Relaxed structures: F-43m CdS(110) on F-43m AlP(100)

6 cells of CdS(110) on 10 of AlP(100), with [1-10] along [02-1]; the film is strained by +4.2% and −1.8% in the plane and −1.9% along its normal. The learned potential PET-MAD placed the film on the substrate, for up to three pairs of terminations. DFT then relaxed up to 6 Å on each side of the interface, with the rest of the substrate held and the rest of the film rigid, and the same atoms of each slab alone.

The interface (70 Al, 66 Cd, 70 P and 66 S atoms), relaxed in r2SCAN+rVV10:
272
Lattice="-3.8633 11.59 0 -11.59 -3.8633 0 0 0 56" pbc="T T F"
P -5.793 -0.013 7.558
P -9.656 3.85 7.558
P -1.93 3.85 7.558
P -13.52 7.714 7.558
P -5.793 7.714 7.558
Al -7.234 -0.001 9.25
Al -11.097 3.862 9.25
Al -3.37 3.862 9.25
Al -14.96 7.725 9.25
Al -7.234 7.725 9.25
Al -12.085 0.002 9.254
Al -4.359 0.002 9.254
Al -8.222 3.865 9.254
Al -12.085 7.729 9.254
Al -4.359 7.729 9.254
P -11.588 -1.932 10.522
P -7.73 -1.929 10.525
P -11.594 1.934 10.525
P -7.725 1.931 10.522
P -3.867 1.934 10.525
P -11.588 5.794 10.522
P -7.73 5.797 10.525
P -3.861 5.794 10.522
P -7.725 9.658 10.522
P -3.867 9.661 10.525
Al -9.658 -1.901 11.905
Al -9.657 1.899 11.901
Al -1.93 1.899 11.901
Al -13.521 1.963 11.905
Al -5.795 1.963 11.905
Al -13.52 5.763 11.901
Al -9.658 5.826 11.905
Al -5.794 5.763 11.901
Al -9.657 9.626 11.901
Al -5.795 9.689 11.905
P -5.794 -0.003 13.242
P -9.658 3.861 13.242
P -1.931 3.861 13.242
P -13.521 7.724 13.242
P -5.794 7.724 13.242
P -9.659 0 13.281
P -1.932 0 13.281
P -13.522 3.864 13.281
P -5.795 3.864 13.281
P -9.659 7.727 13.281
Al -11.59 0 14.622
Al -7.727 0 14.622
Al -3.863 0 14.622
Al 0 0 14.622
Al -11.59 3.863 14.622
Al -7.727 3.863 14.622
Al -3.863 3.863 14.622
Al -11.59 7.727 14.622
Al -7.727 7.727 14.622
Al -3.863 7.727 14.622
P -11.59 -1.932 15.988
P -7.727 -1.932 15.988
P -11.59 1.932 15.988
P -7.727 1.932 15.988
P -3.863 1.932 15.988
P -11.59 5.795 15.988
P -7.727 5.795 15.988
P -3.863 5.795 15.988
P -7.727 9.658 15.988
P -3.863 9.658 15.988
Al -9.658 -1.932 17.354
Al -5.795 -1.932 17.354
Al -9.658 1.932 17.354
Al -5.795 1.932 17.354
Al -1.932 1.932 17.354
Al -13.522 5.795 17.354
Al -9.658 5.795 17.354
Al -5.795 5.795 17.354
Al -1.932 5.795 17.354
Al -5.795 9.658 17.354
P -9.658 0 18.72
P -5.795 0 18.72
P -1.932 0 18.72
P -13.522 3.863 18.72
P -9.658 3.863 18.72
P -5.795 3.863 18.72
P -1.932 3.863 18.72
P -13.522 7.727 18.72
P -9.658 7.727 18.72
P -5.795 7.727 18.72
Al -11.59 0 20.086
Al -7.727 0 20.086
Al -3.863 0 20.086
Al 0 0 20.086
Al -11.59 3.863 20.086
Al -7.727 3.863 20.086
Al -3.863 3.863 20.086
Al -11.59 7.727 20.086
Al -7.727 7.727 20.086
Al -3.863 7.727 20.086
P -11.513 -1.945 21.435
P -7.655 1.951 21.443
P -7.804 5.801 21.429
P -3.912 5.801 21.445
P -7.71 -1.939 21.46
P -11.585 1.93 21.455
P -3.813 1.937 21.457
P -11.688 5.786 21.491
P -7.682 9.649 21.466
P -3.88 9.656 21.474
Al -9.597 1.946 22.763
Al -5.725 1.935 22.838
Al -1.841 1.903 22.781
Al -9.736 5.784 22.811
Al -1.969 5.807 22.788
Al -5.882 5.862 22.77
Al -9.622 9.63 22.803
Al -9.618 -1.969 22.866
Al -13.618 5.798 22.937
Al -5.77 9.639 22.891
P -9.435 0.039 24.139
P -5.665 -0.02 24.14
P -1.813 3.855 24.063
P -1.868 0.018 24.209
P -9.703 3.833 24.162
P -5.934 3.945 24.154
P -9.745 7.702 24.166
P -13.651 3.795 24.272
P -5.848 7.693 24.267
P -13.573 7.747 24.355
Al -11.451 0.215 25.243
Al -7.529 -0.058 25.534
Al -11.641 3.976 25.496
Al -3.979 6.896 25.501
Al -3.779 0.059 25.587
Al -7.833 3.921 25.598
Al -7.859 7.627 25.558
Al -11.666 -3.434 25.687
P -4.524 4.558 25.705
Al -11.587 7.612 25.666
Al -2.67 3.113 26.293
P -11.927 -1.38 26.801
P -7.313 1.9 26.841
P -7.887 9.615 26.768
S -7.664 -1.93 26.949
S -7.892 5.776 26.93
P -11.328 5.708 27.028
Cd -11.429 2.095 27.458
S -4.198 10.86 27.649
Cd -4.641 1.6 27.66
Cd -13.628 5.743 27.799
S -3.9 7.29 27.791
Cd -5.494 5.051 28.005
Cd -5.872 8.869 27.976
Cd -9.756 -1.081 28.122
S -8.873 1.491 28.281
S -3.178 3.675 28.473
Cd -9.265 9.692 28.914
S -5.183 0.423 29.899
S -12.122 2.115 29.935
S -7.5 8.112 29.993
S -6.526 4.167 30.128
Cd -1.35 3.539 30.175
Cd -2.621 7.316 30.218
Cd -3.861 11.464 30.186
S -10.787 -1.626 30.336
Cd -7.284 1.734 30.3
Cd -8.379 5.834 30.287
S -13.613 5.897 30.387
S -10.969 9 31.877
Cd -3.755 0.718 32.009
Cd -10.791 2.701 32.035
Cd -4.946 4.553 32.081
S -9.966 5.11 32.057
Cd -11.963 6.718 32.129
S -4.2 6.965 32.115
Cd -6.228 8.527 32.124
S -5.479 10.944 32.055
S -8.752 1.209 32.221
S -2.886 3.11 32.153
Cd -9.185 -1.305 32.284
S -10.904 -1.665 34.114
S -5.109 0.267 34.114
Cd -7.202 1.716 34.114
S -12.192 2.199 34.114
Cd -1.407 3.647 34.114
S -6.397 4.13 34.114
Cd -8.489 5.579 34.114
S -13.48 6.062 34.114
Cd -2.694 7.511 34.114
S -7.684 7.994 34.114
Cd -9.777 9.442 34.114
Cd -3.982 11.374 34.114
Cd -9.455 -1.182 36.148
Cd -3.66 0.75 36.148
S -8.65 1.233 36.148
Cd -10.743 2.682 36.148
S -2.855 3.164 36.148
Cd -4.948 4.613 36.148
S -9.938 5.096 36.148
Cd -12.031 6.545 36.148
S -4.143 7.028 36.148
Cd -6.236 8.477 36.148
S -11.226 8.959 36.148
S -5.431 10.891 36.148
S -10.904 -1.665 38.182
S -5.109 0.267 38.182
Cd -7.202 1.716 38.182
S -12.192 2.199 38.182
Cd -1.407 3.647 38.182
S -6.397 4.13 38.182
Cd -8.489 5.579 38.182
S -13.48 6.062 38.182
Cd -2.694 7.511 38.182
S -7.684 7.994 38.182
Cd -9.777 9.442 38.182
Cd -3.982 11.374 38.182
Cd -9.455 -1.182 40.216
Cd -3.66 0.75 40.216
S -8.65 1.233 40.216
Cd -10.743 2.682 40.216
S -2.855 3.164 40.216
Cd -4.948 4.613 40.216
S -9.938 5.096 40.216
Cd -12.031 6.545 40.216
S -4.143 7.028 40.216
Cd -6.236 8.477 40.216
S -11.226 8.959 40.216
S -5.431 10.891 40.216
S -10.904 -1.665 42.25
S -5.109 0.267 42.25
Cd -7.202 1.716 42.25
S -12.192 2.199 42.25
Cd -1.407 3.647 42.25
S -6.397 4.13 42.25
Cd -8.489 5.579 42.25
S -13.48 6.062 42.25
Cd -2.694 7.511 42.25
S -7.684 7.994 42.25
Cd -9.777 9.442 42.25
Cd -3.982 11.374 42.25
Cd -9.412 -1.162 44.217
Cd -3.617 0.769 44.217
Cd -10.7 2.701 44.217
Cd -4.905 4.633 44.217
Cd -11.988 6.564 44.217
Cd -6.193 8.496 44.217
S -8.611 1.253 44.314
S -2.816 3.184 44.314
S -9.898 5.116 44.314
S -4.103 7.048 44.314
S -11.186 8.979 44.314
S -5.391 10.911 44.314
S -10.882 -1.645 46.256
S -5.087 0.286 46.256
S -12.17 2.218 46.256
S -6.375 4.15 46.256
S -13.457 6.081 46.256
S -7.662 8.013 46.256
Cd -7.169 1.738 46.425
Cd -1.374 3.67 46.425
Cd -8.457 5.602 46.425
Cd -2.662 7.533 46.425
Cd -9.745 9.465 46.425
Cd -3.95 11.397 46.425
Cd -9.037 -1.031 47.802
Cd -3.242 0.901 47.802
Cd -10.325 2.833 47.802
Cd -4.53 4.764 47.802
Cd -11.613 6.696 47.802
Cd -5.818 8.628 47.802
S -8.543 1.28 48.465
S -2.748 3.212 48.465
S -9.831 5.143 48.465
S -4.036 7.075 48.465
S -11.119 9.007 48.465
S -5.324 10.938 48.465

The strained slab of F-43m CdS(110) alone (66 Cd and 66 S atoms), relaxed in r2SCAN+rVV10:
132
Lattice="-3.8633 11.59 0 -11.59 -3.8633 0 0 0 33.6" pbc="T T F"
S -8.532 1.281 6.517
S -2.736 3.212 6.516
S -9.819 5.144 6.516
S -4.024 7.076 6.516
S -11.107 9.008 6.516
S -5.312 10.939 6.517
Cd -9.026 -1.03 7.179
Cd -3.231 0.902 7.179
Cd -10.313 2.833 7.18
Cd -4.518 4.765 7.18
Cd -11.601 6.697 7.18
Cd -5.807 8.629 7.179
Cd -7.157 1.739 8.556
Cd -1.362 3.671 8.556
Cd -8.445 5.603 8.556
Cd -2.65 7.534 8.556
Cd -9.733 9.466 8.556
Cd -3.938 11.398 8.556
S -10.87 -1.644 8.726
S -5.075 0.287 8.726
S -12.158 2.219 8.726
S -6.363 4.15 8.726
S -13.446 6.082 8.726
S -7.65 8.014 8.726
S -8.599 1.254 10.669
S -2.804 3.185 10.669
S -9.886 5.117 10.669
S -4.091 7.049 10.669
S -11.174 8.98 10.669
S -5.379 10.912 10.669
Cd -9.4 -1.161 10.763
Cd -3.605 0.77 10.763
Cd -10.688 2.702 10.763
Cd -4.893 4.634 10.764
Cd -11.975 6.565 10.764
Cd -6.18 8.497 10.763
S -10.892 -1.664 12.732
S -5.097 0.268 12.732
Cd -7.189 1.717 12.732
S -12.179 2.2 12.732
Cd -1.394 3.648 12.732
S -6.384 4.131 12.732
Cd -8.477 5.58 12.732
S -13.467 6.063 12.732
Cd -2.682 7.512 12.732
S -7.672 7.995 12.732
Cd -9.765 9.443 12.732
Cd -3.97 11.375 12.732
Cd -9.443 -1.181 14.766
Cd -3.648 0.751 14.766
S -8.638 1.234 14.766
Cd -10.731 2.682 14.766
S -2.843 3.165 14.766
Cd -4.936 4.614 14.766
S -9.926 5.097 14.766
Cd -12.018 6.546 14.766
S -4.131 7.029 14.766
Cd -6.223 8.477 14.766
S -11.213 8.96 14.766
S -5.419 10.892 14.766
S -10.892 -1.664 16.8
S -5.097 0.268 16.8
Cd -7.189 1.717 16.8
S -12.179 2.2 16.8
Cd -1.394 3.648 16.8
S -6.384 4.131 16.8
Cd -8.477 5.58 16.8
S -13.467 6.063 16.8
Cd -2.682 7.512 16.8
S -7.672 7.995 16.8
Cd -9.765 9.443 16.8
Cd -3.97 11.375 16.8
Cd -9.443 -1.181 18.834
Cd -3.648 0.751 18.834
S -8.638 1.234 18.834
Cd -10.731 2.682 18.834
S -2.843 3.165 18.834
Cd -4.936 4.614 18.834
S -9.926 5.097 18.834
Cd -12.018 6.546 18.834
S -4.131 7.029 18.834
Cd -6.223 8.477 18.834
S -11.213 8.96 18.834
S -5.419 10.892 18.834
S -10.892 -1.664 20.868
S -5.097 0.268 20.868
Cd -7.189 1.717 20.868
S -12.179 2.2 20.868
Cd -1.394 3.648 20.868
S -6.384 4.131 20.868
Cd -8.477 5.58 20.868
S -13.467 6.063 20.868
Cd -2.682 7.512 20.868
S -7.672 7.995 20.868
Cd -9.765 9.443 20.868
Cd -3.97 11.375 20.868
Cd -9.4 -1.161 22.835
Cd -3.605 0.77 22.835
Cd -10.687 2.702 22.835
Cd -4.892 4.634 22.835
Cd -11.975 6.565 22.835
Cd -6.18 8.497 22.835
S -8.598 1.254 22.932
S -2.803 3.185 22.932
S -9.886 5.117 22.932
S -4.091 7.049 22.932
S -11.174 8.98 22.932
S -5.379 10.912 22.932
S -10.87 -1.645 24.874
S -5.075 0.287 24.874
S -12.157 2.219 24.874
S -6.362 4.151 24.874
S -13.445 6.082 24.874
S -7.65 8.014 24.874
Cd -7.157 1.739 25.043
Cd -1.362 3.671 25.043
Cd -8.444 5.603 25.043
Cd -2.649 7.534 25.043
Cd -9.732 9.466 25.043
Cd -3.937 11.398 25.043
Cd -9.025 -1.03 26.42
Cd -3.23 0.902 26.42
Cd -10.313 2.834 26.42
Cd -4.518 4.765 26.42
Cd -11.6 6.697 26.42
Cd -5.805 8.629 26.42
S -8.531 1.281 27.084
S -2.736 3.212 27.084
S -9.819 5.144 27.084
S -4.024 7.076 27.084
S -11.107 9.008 27.084
S -5.312 10.939 27.084
